Relaxed structures: Fm-3m LiI(110) on Immm CsS(011)

6 cells of LiI(110) on 5 of CsS(011), with [001] along [01-1]; the film is strained by +1.3% and −3.5% in the plane and +1.0% along its normal. The learned potential PET-MAD placed the film on the substrate, for up to three pairs of terminations. DFT then relaxed up to 6 Å on each side of the interface, with the rest of the substrate held and the rest of the film rigid, and the same atoms of each slab alone.

The interface (40 Cs, 54 I, 54 Li and 40 S atoms), relaxed in r2SCAN+rVV10:
188
Lattice="0 11.5195 0 -12.8294 -5.7597 0 0 0 53.76" pbc="T T F"
Cs -7.702 -3.21 6.874
Cs -10.268 2.55 6.874
Cs -5.136 2.55 6.874
Cs -0.004 2.55 6.874
Cs -2.57 8.31 6.874
S -7.705 0.301 7.377
S -2.573 0.301 7.377
S -10.271 6.061 7.377
S -5.139 6.061 7.377
S -0.007 6.061 7.377
S -10.27 -4.126 9.023
S -7.705 1.634 9.023
S -2.573 1.634 9.023
S -5.139 7.394 9.023
S -0.007 7.394 9.023
Cs -10.271 -0.65 9.525
Cs -5.139 -0.65 9.525
Cs -7.705 5.11 9.525
Cs -2.573 5.11 9.525
Cs -0.007 10.87 9.525
Cs -10.264 -4.29 12.52
Cs -7.698 1.47 12.52
Cs -2.566 1.47 12.52
Cs -5.132 7.229 12.52
Cs 0 7.229 12.52
S -10.264 -0.814 13.04
S -5.132 -0.815 13.04
S -7.698 4.945 13.04
S -2.566 4.945 13.04
S 0 10.705 13.04
S -10.264 0.526 14.664
S -5.132 0.525 14.664
S 0 0.525 14.664
S -7.698 6.285 14.664
S -2.566 6.285 14.664
Cs -7.698 -1.759 15.184
Cs -10.264 4.001 15.184
Cs -5.132 4.001 15.184
Cs 0 4.001 15.184
Cs -2.566 9.761 15.184
Cs -10.264 0.375 18.175
Cs -5.132 0.375 18.175
Cs 0 0.375 18.175
Cs -7.698 6.135 18.175
Cs -2.566 6.135 18.175
S -7.698 -1.909 18.695
S -10.264 3.851 18.695
S -5.132 3.851 18.695
S 0 3.851 18.695
S -2.566 9.611 18.695
S -7.698 -0.569 20.319
S -2.566 -0.569 20.319
S -10.264 5.191 20.319
S -5.132 5.191 20.319
S 0 5.191 20.319
Cs -10.264 -2.853 20.839
Cs -7.698 2.907 20.839
Cs -2.566 2.907 20.839
Cs -5.132 8.667 20.839
Cs 0 8.667 20.839
Cs -7.75 -0.782 23.885
Cs -2.603 -0.773 23.878
Cs -10.228 4.987 23.88
Cs -5.09 4.977 23.884
Cs -0.008 4.981 23.884
S -12.827 2.741 24.289
S -7.614 2.715 24.346
S -5.219 8.477 24.337
S -10.326 -3.047 24.408
S -2.522 2.712 24.412
S -5.201 -1.783 26.038
S -7.633 3.979 26.044
S 0 9.741 26.001
S -10.316 -1.757 26.09
S -2.531 4.004 26.091
Cs -10.225 1.731 26.297
Cs -2.604 7.492 26.284
Cs -5.053 1.688 26.448
Cs -7.787 7.452 26.431
Cs -0.011 1.673 26.517
I -2.242 0.798 29.652
I -10.686 6.558 29.665
I -6.548 0.826 29.794
I -6.393 6.59 29.808
I -10.778 0.865 29.867
I -2.167 6.627 29.869
Li -10.698 -2.029 29.961
Li -2.232 3.732 29.952
Li -6.403 -2.031 30.104
Li -6.54 3.727 30.09
Li -10.773 3.737 30.177
Li -2.173 9.499 30.18
Li -0.051 0.847 31.627
Li -4.346 0.843 31.701
Li -8.589 6.602 31.715
Li -8.629 0.835 31.802
Li -4.309 6.593 31.806
Li -0.056 6.589 31.824
I -8.612 -2.06 31.916
I -4.327 3.696 31.906
I -0.055 3.678 31.856
I -8.611 3.735 31.982
I -4.327 9.5 31.986
I -0.056 9.521 31.999
I -10.757 0.831 34.082
I -6.486 0.84 34.08
I -2.2 0.851 34.068
I -10.738 6.609 34.069
I -6.453 6.599 34.081
I -2.184 6.59 34.081
Li -10.753 -2.053 34.157
Li -6.481 -2.038 34.183
Li -10.741 3.737 34.202
Li -6.457 3.72 34.181
Li -2.188 3.706 34.156
Li -2.197 9.499 34.203
I -8.608 -2.039 36.203
Li -8.608 0.841 36.203
Li -4.331 0.841 36.203
Li -0.055 0.841 36.203
I -8.608 3.721 36.203
I -4.331 3.721 36.203
I -0.055 3.721 36.203
Li -8.608 6.601 36.203
Li -4.331 6.601 36.203
Li -0.055 6.601 36.203
I -4.331 9.481 36.203
I -0.055 9.481 36.203
Li -10.746 -2.039 38.336
Li -6.469 -2.039 38.336
I -10.746 0.841 38.336
I -6.469 0.841 38.336
I -2.193 0.841 38.336
Li -10.746 3.721 38.336
Li -6.469 3.721 38.336
Li -2.193 3.721 38.336
I -10.746 6.601 38.336
I -6.469 6.601 38.336
I -2.193 6.601 38.336
Li -2.193 9.481 38.336
I -8.608 -2.039 40.469
Li -8.608 0.841 40.469
Li -4.331 0.841 40.469
Li -0.055 0.841 40.469
I -8.608 3.721 40.469
I -4.331 3.721 40.469
I -0.055 3.721 40.469
Li -8.608 6.601 40.469
Li -4.331 6.601 40.469
Li -0.055 6.601 40.469
I -4.331 9.481 40.469
I -0.055 9.481 40.469
Li -10.745 -2.035 42.457
Li -6.469 -2.035 42.457
Li -10.745 3.725 42.457
Li -6.469 3.725 42.457
Li -2.192 3.725 42.457
Li -2.192 9.485 42.457
I -10.747 0.841 42.571
I -6.471 0.841 42.571
I -2.194 0.841 42.571
I -10.747 6.601 42.571
I -6.471 6.601 42.571
I -2.194 6.601 42.571
I -8.606 -2.04 44.629
I -8.606 3.72 44.629
I -4.329 3.72 44.629
I -0.053 3.72 44.629
I -4.329 9.48 44.629
I -0.053 9.48 44.629
Li -8.596 0.843 44.98
Li -4.32 0.843 44.98
Li -0.043 0.843 44.98
Li -8.596 6.603 44.98
Li -4.32 6.603 44.98
Li -0.043 6.603 44.98
Li -10.745 -2.036 46.396
Li -6.468 -2.036 46.396
Li -10.745 3.724 46.396
Li -6.468 3.724 46.396
Li -2.192 3.724 46.396
Li -2.192 9.484 46.396
I -10.738 0.842 46.895
I -6.461 0.842 46.895
I -2.185 0.842 46.895
I -10.738 6.601 46.895
I -6.461 6.601 46.895
I -2.185 6.601 46.895

The strained slab of Fm-3m LiI(110) alone (54 I and 54 Li atoms), relaxed in r2SCAN+rVV10:
108
Lattice="0 11.5195 0 -12.8294 -5.7597 0 0 0 30.24" pbc="T T F"
I -10.742 0.841 6.558
I -6.469 0.847 6.57
I -2.192 0.844 6.575
I -10.744 6.616 6.568
I -6.466 6.608 6.562
I -2.189 6.604 6.561
Li -10.755 -2.001 7.071
Li -6.474 -2.023 7.063
Li -10.752 3.734 7.06
Li -6.473 3.723 7.063
Li -2.198 3.719 7.063
Li -2.197 9.486 7.066
Li -8.615 0.847 8.487
Li -4.33 0.849 8.489
Li -0.037 0.853 8.491
Li -8.595 6.607 8.467
Li -4.329 6.61 8.474
Li -0.061 6.61 8.468
I -8.609 -2.035 8.833
I -8.611 3.727 8.83
I -4.332 3.729 8.832
I -0.058 3.727 8.833
I -4.335 9.486 8.833
I -0.055 9.483 8.832
I -10.743 0.847 10.887
I -6.468 0.845 10.889
I -2.194 0.843 10.89
I -10.753 6.606 10.89
I -6.475 6.605 10.886
I -2.194 6.606 10.89
Li -10.741 -2.029 10.999
Li -6.462 -2.033 11.005
Li -10.747 3.73 11.001
Li -6.469 3.728 11.007
Li -2.191 3.728 11
Li -2.194 9.483 11.001
I -8.607 -2.034 12.99
Li -8.607 0.846 12.99
Li -4.331 0.846 12.99
Li -0.054 0.846 12.99
I -8.607 3.726 12.99
I -4.331 3.726 12.99
I -0.054 3.726 12.99
Li -8.607 6.606 12.99
Li -4.331 6.606 12.99
Li -0.054 6.606 12.99
I -4.331 9.486 12.99
I -0.054 9.486 12.99
Li -10.745 -2.034 15.123
Li -6.469 -2.034 15.123
I -10.745 0.846 15.123
I -6.469 0.846 15.123
I -2.192 0.846 15.123
Li -10.745 3.726 15.123
Li -6.469 3.726 15.123
Li -2.192 3.726 15.123
I -10.745 6.606 15.123
I -6.469 6.606 15.123
I -2.192 6.606 15.123
Li -2.192 9.486 15.123
I -8.607 -2.034 17.256
Li -8.607 0.846 17.256
Li -4.331 0.846 17.256
Li -0.054 0.846 17.256
I -8.607 3.726 17.256
I -4.331 3.726 17.256
I -0.054 3.726 17.256
Li -8.607 6.606 17.256
Li -4.331 6.606 17.256
Li -0.054 6.606 17.256
I -4.331 9.486 17.256
I -0.054 9.486 17.256
Li -10.745 -2.03 19.244
Li -6.468 -2.03 19.244
Li -10.745 3.73 19.244
Li -6.468 3.73 19.244
Li -2.192 3.73 19.244
Li -2.192 9.49 19.244
I -10.747 0.846 19.358
I -6.47 0.846 19.358
I -2.194 0.846 19.358
I -10.747 6.606 19.358
I -6.47 6.606 19.358
I -2.194 6.606 19.358
I -8.605 -2.034 21.416
I -8.605 3.725 21.416
I -4.329 3.725 21.416
I -0.052 3.725 21.416
I -4.329 9.485 21.416
I -0.052 9.485 21.416
Li -8.596 0.848 21.767
Li -4.319 0.848 21.767
Li -0.043 0.848 21.767
Li -8.596 6.608 21.767
Li -4.319 6.608 21.767
Li -0.043 6.608 21.767
Li -10.745 -2.031 23.183
Li -6.468 -2.031 23.183
Li -10.745 3.729 23.183
Li -6.468 3.729 23.183
Li -2.192 3.729 23.183
Li -2.192 9.489 23.183
I -10.737 0.847 23.682
I -6.46 0.847 23.682
I -2.184 0.847 23.682
I -10.737 6.607 23.682
I -6.46 6.607 23.682
I -2.184 6.606 23.682
